Relaxed point defects in Sc2GeO5 (C2/c)

Each is one defect in a periodic cell, named by the atoms that it adds and removes. Nearby atoms may have rearranged, and its site needn't be the most stable one. Unless it was free, the lattice is the bulk crystal's, which may come from another functional.

V in place of one Ge atom (Ge11O60Sc24V, atomic moments summing to 0.9 μB), loosely relaxed in r2SCAN:
96
Lattice="0 10.491 0 -0.6483 0 10.6351 10.9181 0 0.0017" pbc="T T T"
Ge 7.257 1.124 0.473
O 5.761 2.04 0.512
Ge 1.798 6.369 0.461
O 0.303 7.285 0.502
Sc 10.762 1.462 0.748
Sc 3.724 1.55 0.663
Sc 5.296 6.713 0.749
Sc 9.185 6.799 0.66
O 1.77 2.115 0.793
O 7.228 7.362 0.799
O 8.719 1.869 1.102
O 3.254 7.119 1.096
O 5.513 4.735 1.223
O 1.603 4.773 1.196
O 8.943 4.756 1.2
O 0.066 9.976 1.213
O 3.469 10 1.2
O 7.058 10.021 1.213
O 3.804 2.799 2.358
O 9.272 8.046 2.35
Sc 1.764 3.316 2.609
Sc 7.224 8.547 2.611
O -0.155 2.475 2.66
Sc 8.824 3.3 2.705
Ge 5.292 3.717 2.665
O 5.293 7.729 2.659
Sc 3.358 8.545 2.71
Ge -0.156 8.957 2.655
O 6.778 2.801 2.969
O 1.324 8.04 2.97
O 5.079 4.74 4.104
O 1.646 4.781 4.088
O 8.967 4.781 4.1
O 3.483 10.045 4.101
O 7.123 10.002 4.117
O 10.542 9.98 4.096
O 7.337 7.133 4.226
O 1.874 1.973 4.323
O 8.812 2.11 4.507
O 3.367 7.37 4.524
Sc -0.183 1.466 4.566
Sc 5.295 6.72 4.573
Sc 6.863 1.546 4.655
Sc 1.413 6.77 4.669
O 4.832 2.048 4.813
Ge 8.794 6.374 4.849
O 10.295 7.28 4.821
Ge 3.334 1.14 4.864
O -0.085 3.235 5.77
V 1.495 4.026 5.763
O 5.43 8.456 5.821
Ge 6.932 9.361 5.788
Sc 8.833 3.699 5.971
Sc 3.391 8.938 5.978
O 6.906 3.105 6.118
Sc 5.003 3.788 6.072
O 1.444 8.375 6.122
Sc 10.438 9.021 6.062
O 8.394 8.618 6.415
O -0.262 0.517 6.527
O 3.158 0.492 6.531
O 6.738 0.463 6.529
O 3.01 3.402 6.453
O 1.32 5.681 6.5
O 8.589 5.734 6.517
O 5.219 5.763 6.537
O 8.954 2.445 7.662
O 3.485 7.678 7.659
Sc 6.911 1.933 7.935
Sc 1.44 7.166 7.907
Ge -0.479 1.528 7.975
Sc 3.07 1.944 8.039
O 4.997 2.757 7.999
Ge 4.975 6.773 7.98
Sc 8.503 7.188 8.024
O -0.487 7.998 7.97
O 1.007 2.463 8.246
O 6.459 7.694 8.288
O 3.205 0.463 9.432
O 6.805 0.481 9.441
O 10.228 0.507 9.415
O 1.337 5.724 9.428
O 8.671 5.711 9.425
O 4.756 5.752 9.419
O 7.024 3.363 9.548
O 1.557 8.602 9.531
O 3.047 3.123 9.843
O 8.504 8.37 9.84
Sc 4.982 3.775 9.897
Sc -0.479 9.013 9.882
Sc 1.091 3.687 9.967
Sc 6.547 8.933 9.979
O 9.975 3.192 10.123
O 4.509 8.443 10.126
Ge 8.484 4.117 10.165
Ge 3.011 9.356 10.166

Zn in place of one Sc atom (Ge12O60Sc23Zn, charge +1, atomic moments summing to 1.8 μB), loosely relaxed in r2SCAN:
96
Lattice="0 10.491 0 -0.6483 0 10.6351 10.9181 0 0.0017" pbc="T T T"
Ge 1.804 6.319 0.415
Ge 7.252 1.126 0.461
O 5.757 2.053 0.486
O 0.317 7.251 0.497
Sc 3.76 1.527 0.665
Sc 10.716 1.452 0.743
Sc 9.189 6.797 0.666
O 1.772 2.079 0.787
Sc 5.295 6.717 0.755
O 7.23 7.367 0.801
O 8.709 1.891 1.082
O 3.239 7.067 1.106
O 1.596 4.712 1.155
O 5.515 4.731 1.219
O 8.971 4.748 1.196
O 0.06 9.983 1.227
O 3.454 9.996 1.188
O 7.056 10.033 1.213
O 3.809 2.791 2.34
O 9.27 8.055 2.348
Sc 1.772 3.294 2.625
Sc 7.22 8.553 2.615
O -0.153 2.461 2.653
Sc 8.834 3.315 2.713
Ge 5.295 3.714 2.663
O 5.291 7.727 2.656
Sc 3.361 8.537 2.704
Ge 10.748 8.97 2.68
O 6.787 2.802 2.964
O 1.319 8.062 2.973
O 5.064 4.735 4.098
O 1.638 4.754 4.097
O 9.017 4.782 4.12
O 3.531 10.02 4.101
O 7.124 10.01 4.122
O 10.53 9.991 4.12
O 1.881 1.877 4.225
O 7.339 7.121 4.218
O 8.834 2.138 4.536
O 3.361 7.364 4.52
Sc -0.161 1.463 4.585
Sc 5.298 6.72 4.573
Sc 6.872 1.552 4.66
Sc 1.402 6.813 4.651
Ge 3.346 1.121 4.843
O 4.835 2.048 4.808
O 10.289 7.31 4.813
Ge 8.801 6.383 4.852
Ge 1.481 4.131 5.778
O 5.436 8.447 5.827
Ge 6.929 9.368 5.791
O -0.009 3.195 5.876
Sc 8.842 3.709 5.991
Sc 3.402 8.933 5.977
O 6.893 3.129 6.126
Sc 4.966 3.788 6.055
O 1.442 8.371 6.121
Sc 10.43 9.031 6.085
O 2.928 3.365 6.407
O 8.39 8.627 6.424
O 3.143 0.489 6.515
O 6.728 0.474 6.53
O 1.28 5.722 6.501
O 8.602 5.739 6.519
O 5.193 5.756 6.535
O -0.243 0.532 6.568
O 8.926 2.452 7.683
O 3.483 7.687 7.668
Sc 6.884 1.939 7.934
Sc 1.441 7.164 7.917
Ge 10.41 1.549 8.004
Sc 3.04 1.935 8.006
O 4.946 2.776 8.004
Ge 4.975 6.779 7.973
Sc 8.505 7.191 8.025
O -0.482 8.007 7.982
O 0.974 2.55 8.257
O 6.46 7.693 8.291
O 3.177 0.463 9.413
O 6.803 0.487 9.432
O 10.252 0.512 9.432
O 1.34 5.655 9.396
O 8.677 5.718 9.424
O 4.752 5.762 9.419
O 7.024 3.384 9.545
O 1.559 8.565 9.549
O 2.997 3.101 9.845
O 8.51 8.371 9.849
Sc 4.988 3.81 9.9
Sc -0.477 8.999 9.898
Zn 1.06 3.672 9.975
Sc 6.55 8.931 9.979
O 10.002 3.174 10.091
O 4.507 8.449 10.136
Ge 8.505 4.124 10.155
Ge 3.007 9.353 10.153

Zn in place of one Sc atom (Ge12O60Sc23Zn, charge +3, atomic moments summing to 1.7 μB), loosely relaxed in r2SCAN:
96
Lattice="0 10.491 0 -0.6483 0 10.6351 10.9181 0 0.0017" pbc="T T T"
Ge 1.875 6.793 0.281
Ge 7.276 1.127 0.476
O 5.75 2.005 0.48
O 0.26 7.373 0.537
Sc 3.759 1.501 0.662
Sc 10.719 1.48 0.721
Sc 9.173 6.814 0.678
O 1.762 2.167 0.806
Sc 5.346 6.685 0.789
O 7.242 7.375 0.807
O 8.724 1.917 1.104
O 5.478 4.691 1.232
O 8.966 4.771 1.189
O 3.314 7.066 1.204
O 0.037 10.016 1.21
O 3.466 9.984 1.24
O 7.069 10.033 1.214
O 1.549 5.024 1.311
O 3.798 2.709 2.359
O 9.273 8.049 2.372
O -0.121 2.415 2.643
O 1.6 4.832 2.631
Sc 7.231 8.571 2.629
Zn 1.858 2.765 2.663
Sc 8.756 3.366 2.693
Ge 5.242 3.708 2.692
O 5.319 7.712 2.696
Ge 10.749 8.982 2.655
Sc 3.414 8.537 2.771
O 6.754 2.823 2.967
O 1.329 8.083 2.996
O 4.979 4.729 4.115
O 8.936 4.83 4.071
O 7.103 10.01 4.134
O 10.506 9.978 4.115
O 3.606 9.988 4.158
O 1.873 1.769 4.288
O 7.332 7.181 4.272
O 8.827 2.144 4.466
O 3.352 7.31 4.55
Sc -0.183 1.45 4.575
Sc 6.858 1.541 4.646
Sc 5.315 6.701 4.602
Sc 1.397 6.853 4.675
O 4.832 2.05 4.822
O 10.307 7.291 4.844
Ge 3.382 1.083 4.889
Ge 8.789 6.411 4.853
O -0.043 3.318 5.61
Ge 6.927 9.363 5.799
Sc 8.799 3.74 5.919
O 5.44 8.426 5.875
Sc 3.437 8.9 6.008
O 6.89 3.13 6.101
Sc 4.967 3.786 6.064
O 1.441 8.312 6.114
Sc 10.417 9.042 6.063
O 2.94 3.283 6.437
O 8.407 8.652 6.442
O 6.734 0.475 6.529
O -0.191 0.568 6.538
Ge 1.3 3.849 6.549
O 1.319 5.604 6.494
O 8.617 5.748 6.517
O 3.166 0.438 6.553
O 5.174 5.745 6.564
O 8.961 2.514 7.639
O 3.453 7.665 7.712
Ge 10.413 1.591 7.941
Sc 6.923 1.938 7.925
Sc 1.431 7.152 7.883
Sc 3.188 1.868 8.045
O 5 2.728 8
Ge 4.965 6.758 8.01
Sc 8.493 7.197 8.027
O -0.44 8.047 7.997
O 0.932 2.779 8.069
O 6.455 7.667 8.315
O 3.046 0.381 9.422
O 6.872 0.5 9.445
O -0.494 0.603 9.396
O 4.725 5.736 9.448
O 8.71 5.744 9.429
O 7.028 3.382 9.546
O 1.312 5.698 9.505
O 3.01 3.062 9.819
O 1.567 8.361 9.766
O 8.498 8.41 9.828
Sc 4.988 3.775 9.913
Sc -0.555 9.068 9.877
Sc 1.106 3.713 10.037
Sc 6.543 8.948 9.981
O 10.009 3.243 10.13
Ge 8.489 4.15 10.145
O 4.515 8.415 10.147
Ge 3.027 9.307 10.234

Zn in place of one Sc atom (Ge12O60Sc23Zn, atomic moments summing to 0.9 μB), relaxed in r2SCAN:
96
Lattice="0 10.491 0 -0.6483 0 10.6351 10.9181 0 0.0017" pbc="T T T"
Ge 1.81 6.31 0.387
Ge 7.253 1.134 0.462
O 5.752 2.047 0.494
O 0.32 7.244 0.497
Sc 3.706 1.545 0.668
Sc 5.29 6.714 0.747
Sc 9.192 6.792 0.663
Sc 10.767 1.451 0.767
O 7.229 7.366 0.798
O 1.766 2.018 0.878
O 8.715 1.889 1.085
O 1.616 4.695 1.117
O 3.235 7.065 1.101
O 5.521 4.738 1.221
O 8.954 4.753 1.197
O 0.044 9.961 1.224
O 3.475 9.983 1.192
O 7.065 10.032 1.21
O 3.82 2.792 2.357
O 9.266 8.043 2.353
Sc 1.77 3.257 2.593
Sc 7.219 8.552 2.608
O 10.743 2.474 2.68
Sc 8.833 3.311 2.711
Ge 5.298 3.719 2.66
O 5.291 7.726 2.653
Sc 3.357 8.54 2.696
Ge 10.741 8.967 2.682
O 6.787 2.806 2.969
O 1.316 8.065 2.978
O 5.074 4.739 4.1
O 1.645 4.756 4.081
O 9.005 4.786 4.115
O 3.53 10.022 4.103
O 7.124 10.01 4.118
O 10.521 9.994 4.119
O 1.878 1.878 4.235
O 7.337 7.123 4.219
O 8.824 2.132 4.54
O 3.363 7.366 4.519
Sc -0.165 1.476 4.587
Sc 5.295 6.721 4.571
Sc 1.405 6.808 4.648
Sc 6.869 1.557 4.66
O 4.835 2.044 4.816
O 10.287 7.309 4.816
Ge 3.342 1.123 4.853
Ge 8.799 6.382 4.851
Ge 1.477 4.129 5.761
O 5.437 8.452 5.823
Ge 6.93 9.371 5.788
O -0.016 3.206 5.85
Sc 8.85 3.703 5.987
Sc 3.397 8.939 5.976
O 6.898 3.133 6.12
Sc 4.968 3.784 6.057
O 1.443 8.378 6.109
Sc 10.435 9.037 6.087
O 2.928 3.375 6.405
O 8.39 8.628 6.423
O 3.146 0.493 6.525
O 6.731 0.475 6.529
O 1.282 5.724 6.489
O 8.601 5.74 6.519
O 5.198 5.758 6.534
O -0.241 0.535 6.575
O 8.929 2.451 7.677
O 3.488 7.688 7.66
Sc 6.886 1.947 7.934
Sc 1.443 7.165 7.921
Ge 10.416 1.555 8.016
Sc 3.045 1.966 8.035
O 4.959 2.775 7.986
Ge 4.975 6.776 7.975
Sc 8.509 7.188 8.029
O -0.484 8.011 7.979
O 0.974 2.549 8.274
O 6.462 7.69 8.29
O 3.189 0.469 9.415
O 6.801 0.487 9.431
O 10.244 0.507 9.434
O 1.343 5.692 9.366
O 8.673 5.71 9.423
O 4.751 5.759 9.416
O 7.019 3.379 9.546
O 1.563 8.593 9.537
O 8.509 8.366 9.847
O 3.007 3.116 9.851
Sc 4.957 3.787 9.896
Sc -0.472 9.002 9.904
Zn 1.054 3.658 9.956
Sc 6.552 8.934 9.98
O 10 3.18 10.126
O 4.511 8.446 10.127
Ge 8.502 4.112 10.16
Ge 3.016 9.362 10.153

Zn in place of one Sc atom (Ge12O60Sc23Zn, charge +2, atomic moments summing to 0.8 μB), loosely relaxed in r2SCAN:
96
Lattice="0 10.491 0 -0.6483 0 10.6351 10.9181 0 0.0017" pbc="T T T"
Ge 1.869 6.782 0.29
Ge 7.264 1.124 0.458
O 5.745 2.005 0.454
O 0.258 7.384 0.536
Sc 3.733 1.526 0.685
Sc 9.174 6.805 0.675
Sc 10.741 1.514 0.778
O 1.778 2.165 0.784
Sc 5.348 6.683 0.784
O 7.243 7.376 0.802
O 8.708 1.928 1.045
O 5.515 4.7 1.227
O 8.955 4.772 1.193
O 3.318 7.078 1.196
O 0.039 10.019 1.213
O 7.072 10.031 1.208
O 1.544 5.056 1.324
O 3.473 9.984 1.251
O 3.824 2.735 2.354
O 9.275 8.045 2.368
Sc 7.236 8.569 2.625
O 10.721 2.429 2.652
Zn 1.825 2.836 2.698
Sc 8.809 3.309 2.695
Ge 5.276 3.69 2.675
O 1.629 4.912 2.658
O 5.324 7.712 2.695
Ge 10.75 8.982 2.652
Sc 3.418 8.538 2.772
O 6.771 2.781 2.957
O 1.332 8.086 2.998
O 5.05 4.721 4.108
O 8.947 4.812 4.073
O 7.102 10.003 4.131
O 10.498 9.974 4.111
O 3.605 9.982 4.166
O 1.863 1.759 4.305
O 7.344 7.174 4.266
Sc -0.198 1.474 4.518
O 8.795 2.132 4.518
O 3.357 7.298 4.546
Sc 6.848 1.54 4.648
Sc 5.325 6.692 4.595
Sc 1.4 6.846 4.669
O 4.819 2.04 4.839
Ge 8.797 6.392 4.847
O 10.31 7.284 4.84
Ge 3.361 1.08 4.897
O -0.051 3.321 5.615
Ge 6.929 9.361 5.798
Sc 8.789 3.722 5.918
O 5.446 8.417 5.872
Sc 3.44 8.898 6.008
O 6.876 3.13 6.111
Sc 4.962 3.777 6.057
O 1.443 8.309 6.11
Sc 10.421 9.053 6.054
O 2.937 3.29 6.449
O 8.411 8.652 6.441
O 6.726 0.467 6.532
O -0.192 0.566 6.533
O 1.317 5.601 6.498
O 8.618 5.748 6.517
O 3.174 0.426 6.567
Ge 1.291 3.842 6.558
O 5.171 5.741 6.56
O 8.956 2.509 7.644
O 3.453 7.66 7.707
Ge 10.408 1.581 7.939
Sc 6.918 1.939 7.922
Sc 1.428 7.152 7.89
O 4.996 2.722 7.996
Ge 4.965 6.754 8.005
Sc 8.502 7.193 8.026
O -0.438 8.048 7.995
Sc 3.186 1.867 8.056
O 0.928 2.772 8.074
O 6.458 7.66 8.31
O 3.045 0.384 9.428
O 6.846 0.486 9.426
O -0.514 0.603 9.398
O 4.722 5.741 9.445
O 8.712 5.741 9.432
O 7.024 3.404 9.514
O 1.308 5.7 9.505
O 3.022 3.08 9.809
O 1.565 8.369 9.768
O 8.498 8.409 9.824
Sc 4.988 3.771 9.909
Sc -0.556 9.084 9.882
Sc 6.544 8.945 9.975
O 10.008 3.251 10.134
Sc 1.108 3.69 10.063
O 4.515 8.421 10.143
Ge 8.484 4.143 10.155
Ge 3.025 9.314 10.242

Zn in place of one Sc atom (Ge24O120Sc47Zn, charge -1), relaxed in r2SCAN:
192
Lattice="10.2698 0 10.6368 0.6483 10.491 -10.6351 -0.6483 10.491 10.6351" pbc="T T T"
O 0.716 9.978 -9.411
Ge 0.486 8.962 -7.97
O 0.488 12.967 -7.976
O 2.529 12.362 -6.415
Sc 0.488 11.957 -6.053
Ge 3.986 11.614 -5.775
O 0.622 13.699 -4.828
Sc 4.046 8.94 -4.656
O 2.092 8.369 -4.516
O 1.926 5.705 -4.103
O 0.38 11.005 -4.094
O 3.79 10.975 -4.111
O 4.136 7.681 -2.973
Sc 2.09 7.181 -2.708
O 0.164 8.004 -2.656
Ge 0.178 12.04 -2.642
Sc 3.666 12.457 -2.58
O 1.657 12.945 -2.365
O 1.994 5.724 -1.2
O 3.871 10.946 -1.216
O 7.454 10.972 -1.198
O 2.009 16.225 -1.232
O 2.211 8.604 -1.092
O 3.69 13.609 -0.782
Sc 1.739 3.685 -0.657
Sc 7.203 8.931 -0.654
Sc 0.166 9.023 -0.74
Zn 1.736 14.21 -0.721
Sc 5.588 14.263 -0.735
Sc 0.174 19.5 -0.741
O 5.165 8.434 -0.511
Ge 3.673 9.362 -0.468
Ge 1.799 16.806 0.442
Ge 1.798 6.366 0.469
O 0.302 7.278 0.508
Ge 7.253 11.619 0.47
O 5.767 12.536 0.52
O 0.317 17.771 0.5
Sc 5.301 6.711 0.747
Sc 3.695 12.062 0.651
O 1.771 2.114 0.796
O 7.233 7.358 0.799
O 1.771 12.506 0.894
O 3.258 7.108 1.103
O 8.717 12.364 1.101
O 3.243 17.612 1.084
O 5.529 4.733 1.221
O 1.601 4.772 1.211
O 0.046 9.967 1.209
O 3.487 9.984 1.202
O 7.071 10.021 1.212
O 5.536 15.237 1.23
O 1.582 15.255 1.219
O 3.813 2.805 2.345
O 9.275 8.043 2.35
O 3.824 13.292 2.362
Sc 1.765 3.299 2.613
Sc 7.231 8.545 2.607
Sc 1.766 13.785 2.568
Ge 5.3 3.717 2.663
O 5.303 7.724 2.66
Sc 3.371 8.551 2.706
Sc 8.831 13.792 2.714
Ge 5.3 14.209 2.661
O 5.291 18.215 2.66
Sc 3.361 19.031 2.704
O 1.322 8.052 2.969
O 6.789 13.298 2.982
O 1.322 18.543 2.985
O 5.071 4.737 4.101
O 1.669 4.754 4.115
O 3.538 10.023 4.11
O 7.13 10.002 4.118
O 10.525 9.981 4.106
O 5.081 15.227 4.107
O 1.671 15.251 4.12
O 8.993 15.272 4.107
O 3.531 20.513 4.108
O 7.342 7.123 4.226
O 1.879 12.374 4.237
O 7.337 17.614 4.222
O 3.369 7.364 4.523
O 8.827 12.608 4.525
O 3.366 17.854 4.524
Sc 5.299 6.714 4.574
Sc -0.159 11.964 4.564
Sc 5.296 17.205 4.574
Sc 1.412 6.798 4.654
Sc 6.872 12.045 4.663
Sc 1.411 17.281 4.66
O 4.834 2.041 4.807
O 10.292 7.289 4.819
Ge 3.337 11.619 4.85
O 4.836 12.53 4.822
Ge 8.8 6.37 4.856
Ge 8.796 16.863 4.85
Ge 1.472 4.118 5.79
O 5.439 8.447 5.825
Ge 6.934 9.363 5.787
O -0.022 13.69 5.837
Ge 1.476 14.604 5.779
O 5.437 18.937 5.829
Sc 8.859 3.685 5.981
Sc 3.397 8.937 5.979
Sc 8.861 14.182 5.981
O 6.903 3.123 6.116
Sc 4.97 3.772 6.069
O 1.445 8.372 6.102
Sc 10.434 9.029 6.074
O 6.904 13.616 6.115
Sc 4.974 14.265 6.066
O 2.935 3.368 6.401
O 8.391 8.611 6.419
O 2.934 13.861 6.424
O 6.735 0.464 6.531
O 1.272 5.718 6.51
O 8.603 5.728 6.525
O 5.205 5.754 6.536
O -0.259 10.997 6.537
O 3.148 10.978 6.522
O 6.738 10.955 6.531
O 5.204 16.244 6.539
O 8.6 16.222 6.518
O 8.944 2.435 7.67
O 3.492 7.684 7.659
O 8.946 12.93 7.655
Sc 6.889 1.944 7.933
Sc 1.444 7.167 7.937
Sc 6.913 12.433 7.931
O 4.972 2.771 7.974
Ge 4.976 6.769 7.979
Sc 8.508 7.183 8.032
O -0.487 8.008 7.975
Ge -0.487 12.01 7.98
Sc 3.052 12.433 8.03
O 4.981 13.255 7.982
Ge 4.976 17.261 7.98
Sc 8.511 17.672 8.033
O 6.462 7.688 8.289
O 1.002 12.922 8.297
O 6.462 18.175 8.29
O 8.67 5.705 9.427
O 4.753 5.76 9.421
O 3.219 10.96 9.428
O 6.801 10.974 9.435
O 10.2 10.986 9.408
O 4.749 16.24 9.418
O 8.666 16.198 9.423
O 7.012 3.362 9.544
O 1.559 8.633 9.517
O 7.033 13.857 9.544
O 8.501 8.364 9.843
O 3.05 13.617 9.844
O 8.509 18.856 9.843
Sc 4.992 14.263 9.894
Sc 6.546 8.934 9.979
O 9.968 3.199 10.131
O 4.509 8.45 10.126
O 10.003 13.678 10.115
Ge 8.468 4.111 10.17
Ge 3.014 9.365 10.166
Ge 8.518 14.593 10.163
Ge 6.618 11.618 11.106
O 5.119 12.532 11.146
Sc 8.532 6.795 11.296
Sc 3.082 12.044 11.295
Sc 8.552 17.277 11.293
Sc 10.107 1.463 11.383
Sc 4.634 6.712 11.377
O 6.576 7.364 11.431
Sc 10.14 11.971 11.365
O 8.069 12.366 11.738
O 8.283 4.755 11.84
O 2.821 10.004 11.837
O 6.41 10.024 11.847
O 8.29 15.245 11.831
O 8.617 8.042 12.985
Sc 6.571 8.546 13.242
Ge 10.102 8.965 13.292
O 10.093 12.976 13.313
Sc 8.189 13.794 13.339
O 6.135 13.293 13.611
O 9.877 9.98 14.736
O 8.344 15.269 14.749
O 6.476 10.002 14.753
O 8.175 12.61 15.167
Sc 6.224 12.045 15.297
O 9.642 7.289 15.444
Ge 6.284 9.363 16.423
Sc 9.786 9.02 16.702
O 7.741 8.61 17.05
O 9.558 10.994 20.058

Sr in place of one Sc atom (Ge12O60Sc23Sr, charge +1), loosely relaxed in r2SCAN:
96
Lattice="0 10.491 0 -0.6483 0 10.6351 10.9181 0 0.0017" pbc="T T T"
Ge 7.279 1.119 0.429
O 5.764 1.996 0.37
Ge 1.821 6.707 0.4
O 0.266 7.48 0.564
Sc 3.715 1.543 0.662
Sc 9.2 6.797 0.677
Sc 10.778 1.54 0.793
O 1.788 2.22 0.766
Sc 5.343 6.698 0.757
O 7.254 7.368 0.792
O 8.708 1.987 0.953
O 5.565 4.705 1.196
O 8.924 4.76 1.198
O 3.328 7.152 1.157
O 3.48 10.005 1.236
O 7.115 10.035 1.206
O -0.025 10.053 1.201
O 1.376 5.234 1.48
O 4.002 2.63 2.326
O 9.281 8.025 2.372
Ge 5.373 3.668 2.625
Sc 7.248 8.548 2.621
Ge 10.719 9.029 2.645
O 10.64 2.325 2.675
Sc 8.823 3.271 2.694
O 5.344 7.69 2.679
Sc 3.442 8.568 2.762
O 6.825 2.725 2.94
O 1.296 5.624 2.907
Sr 1.881 3.358 2.999
O 1.373 8.331 3.055
O 5.047 4.683 4.062
O 8.911 4.779 4.071
O 10.338 9.94 4.131
O 7.094 9.966 4.137
O 3.806 9.917 4.203
O 7.346 7.141 4.253
O 1.82 1.432 4.354
Sc -0.218 1.388 4.534
Sc 1.375 6.85 4.528
O 3.37 7.284 4.528
O 8.777 2.098 4.553
Sc 5.319 6.668 4.568
Sc 6.842 1.502 4.651
Ge 8.799 6.363 4.843
Ge 3.389 0.976 4.927
O 4.805 2.012 4.858
O 10.3 7.263 4.857
O -0.004 3.32 5.525
Ge 6.928 9.322 5.804
Sc 8.8 3.687 5.9
O 5.471 8.341 5.907
Sc 4.962 3.742 6.039
Sc 3.44 8.828 6.007
O 6.875 3.113 6.1
O 1.447 8.315 6.125
Sc 10.43 9.011 6.062
O 2.907 3.259 6.37
O 6.725 0.437 6.53
O 1.314 5.604 6.511
O 5.169 5.702 6.542
O 8.619 5.715 6.515
O 8.406 8.623 6.457
O 3.245 0.355 6.612
O -0.207 0.53 6.556
Ge 1.277 3.855 6.558
O 8.96 2.491 7.628
O 3.469 7.624 7.708
Ge 10.406 1.561 7.946
Sc 6.912 1.929 7.905
Sc 1.433 7.17 7.896
Sc 3.169 1.841 8.038
O 4.981 2.708 7.96
Ge 4.984 6.731 7.98
Sc 8.513 7.162 8.032
O -0.454 8.019 7.998
O 0.924 2.767 8.072
O 6.474 7.622 8.323
O 3.056 0.393 9.425
O 6.864 0.467 9.399
O -0.514 0.608 9.407
O 7.019 3.444 9.438
O 4.718 5.737 9.43
O 1.286 5.713 9.55
O 8.745 5.729 9.453
O 1.556 8.415 9.711
O 3.021 3.105 9.764
O 8.51 8.396 9.815
Sc 4.988 3.766 9.872
Sc -0.533 9.089 9.872
Sc 1.097 3.701 10.04
Sc 6.559 8.93 9.968
O 10.004 3.255 10.116
O 4.527 8.449 10.138
Ge 8.468 4.126 10.167
Ge 3.011 9.311 10.229

Sr in place of one Sc atom (Ge12O60Sc23Sr, charge +3), loosely relaxed in r2SCAN:
96
Lattice="0 10.491 0 -0.6483 0 10.6351 10.9181 0 0.0017" pbc="T T T"
O 2.147 3.467 0.025
Ge 1.989 6.35 0.286
Ge 7.21 1.047 0.492
O 5.751 2.029 0.525
O 0.409 7.081 0.494
Sc 10.525 1.419 0.703
Sc 9.235 6.768 0.723
Sc 3.912 1.424 0.782
Sc 5.349 6.694 0.811
O 7.276 7.325 0.836
O 2.123 4.582 1.035
O 8.63 1.801 1.196
O 3.308 7.067 1.163
O 0.15 9.983 1.213
O 3.478 9.978 1.225
O 6.973 9.973 1.244
O 5.45 4.687 1.264
O 8.832 4.757 1.279
O 9.328 8.064 2.33
O 3.736 2.706 2.377
O -0.056 2.445 2.532
Sc 1.77 3.324 2.75
Sc 8.769 3.289 2.746
Ge 5.228 3.694 2.723
O 5.341 7.697 2.7
Sc 3.407 8.516 2.741
Sc 7.267 8.513 2.665
Ge -0.112 8.978 2.664
O 6.732 2.797 3.009
O 1.362 8.054 2.974
O 4.96 4.708 4.144
O 8.981 4.74 4.134
O 1.655 4.801 4.059
O 10.555 9.984 4.101
O 3.531 10.051 4.099
O 7.158 9.981 4.158
O 1.859 1.933 4.294
O 7.376 7.065 4.266
O 8.819 2.086 4.495
O 3.397 7.368 4.544
Sc -0.178 1.429 4.611
Sc 5.325 6.688 4.607
Sc 6.828 1.504 4.68
Sc 1.43 6.862 4.661
O 4.812 2.053 4.83
O 10.308 7.275 4.801
Ge 3.328 1.131 4.868
Ge 8.837 6.331 4.904
Ge 1.488 4.134 5.724
O 5.472 8.423 5.836
Ge 6.96 9.343 5.828
O -0.039 3.264 5.859
Sc 8.778 3.618 5.928
Sc 3.467 8.953 5.956
Sc 4.929 3.775 6.12
O 1.476 8.419 6.083
Sc 10.419 8.978 6.056
O 6.85 3.082 6.165
O 2.894 3.383 6.442
O 8.402 8.551 6.449
O -0.382 0.467 6.499
O 3.123 0.489 6.533
O 1.25 5.712 6.522
O 6.749 0.449 6.566
O 5.207 5.74 6.575
O 8.752 5.657 6.591
O 8.959 2.473 7.715
O 3.564 7.768 7.676
Sc 1.557 7.33 7.876
Ge 10.367 1.392 7.997
Sc 2.92 1.879 8.007
Sc 6.84 1.93 7.967
Ge 4.996 6.775 8.002
O -0.45 7.963 7.995
O 4.849 2.774 8.103
Sc 8.507 7.179 8.064
O 0.959 2.248 8.263
O 6.494 7.66 8.327
Sr -0.078 4.469 8.406
O 1.61 5.862 9.28
O 10.112 0.414 9.448
O 8.769 5.6 9.447
O 3.24 0.509 9.508
O 6.817 0.454 9.467
O 4.77 5.759 9.451
O 6.929 3.365 9.591
O 1.593 8.634 9.568
Sc 4.958 3.832 9.932
O 8.55 8.29 9.891
Sc -0.449 8.944 9.932
Sc 6.58 8.875 10.019
O 2.834 3.14 10.18
O 9.855 3.125 10.25
O 4.537 8.421 10.164
Ge 3.066 9.359 10.175
Ge 8.376 4.068 10.283
